Relaxed crystal structures

ZrTiPd (P4/nmm), relaxed in r2SCAN:
{"group": "P4/nmm", "origin": 2, "cell": {"a": 3.186, "c": 10.62}, "sites": [["Zr", "2c", 0.25, 0.25, 0.1022], ["Ti", "2c", 0.25, 0.25, 0.4209], ["Pd", "2c", 0.25, 0.25, 0.7217]]}

Zr4ZnGa (I422), relaxed in r2SCAN:
{"group": "I422", "cell": {"a": 6.923, "c": 5.042}, "sites": [["Zr", "8j", 0.1525, 0.6525, 0.25], ["Zn", "2a", 0, 0, 0], ["Ga", "2b", 0, 0, 0.5]]}
